Relaxed crystal structures

Rb3YF6 (Fm-3m), relaxed in r2SCAN:
{"group": "Fm-3m", "cell": {"a": 9.565}, "sites": [["Rb", "4a", 0, 0, 0], ["Rb", "8c", 0.25, 0.25, 0.25], ["Y", "4b", 0.5, 0.5, 0.5], ["F", "24e", 0.2745, 0, 0]]}

Cs2RbYF6 (Fm-3m), relaxed in r2SCAN:
{"group": "Fm-3m", "cell": {"a": 9.652}, "sites": [["Rb", "4a", 0, 0, 0], ["Cs", "8c", 0.25, 0.25, 0.25], ["Y", "4b", 0.5, 0.5, 0.5], ["F", "24e", 0.2758, 0, 0]]}

RbYMgF6 (F-43m), relaxed in r2SCAN:
{"group": "F-43m", "cell": {"a": 8.357}, "sites": [["Mg", "4a", 0, 0, 0], ["Rb", "4c", 0.25, 0.25, 0.25], ["Y", "4b", 0.5, 0.5, 0.5], ["F", "24f", 0.2396, 0, 0]]}

Rb2KYF6 (Fm-3m), relaxed in r2SCAN:
{"group": "Fm-3m", "cell": {"a": 9.321}, "sites": [["K", "4a", 0, 0, 0], ["Rb", "8c", 0.25, 0.25, 0.25], ["Y", "4b", 0.5, 0.5, 0.5], ["F", "24e", 0.2686, 0, 0]]}

RbCaYF6 (F-43m), relaxed in r2SCAN:
{"group": "F-43m", "cell": {"a": 8.832}, "sites": [["Ca", "4a", 0, 0, 0], ["Rb", "4c", 0.25, 0.25, 0.25], ["Y", "4b", 0.5, 0.5, 0.5], ["F", "24f", 0.2542, 0, 0]]}
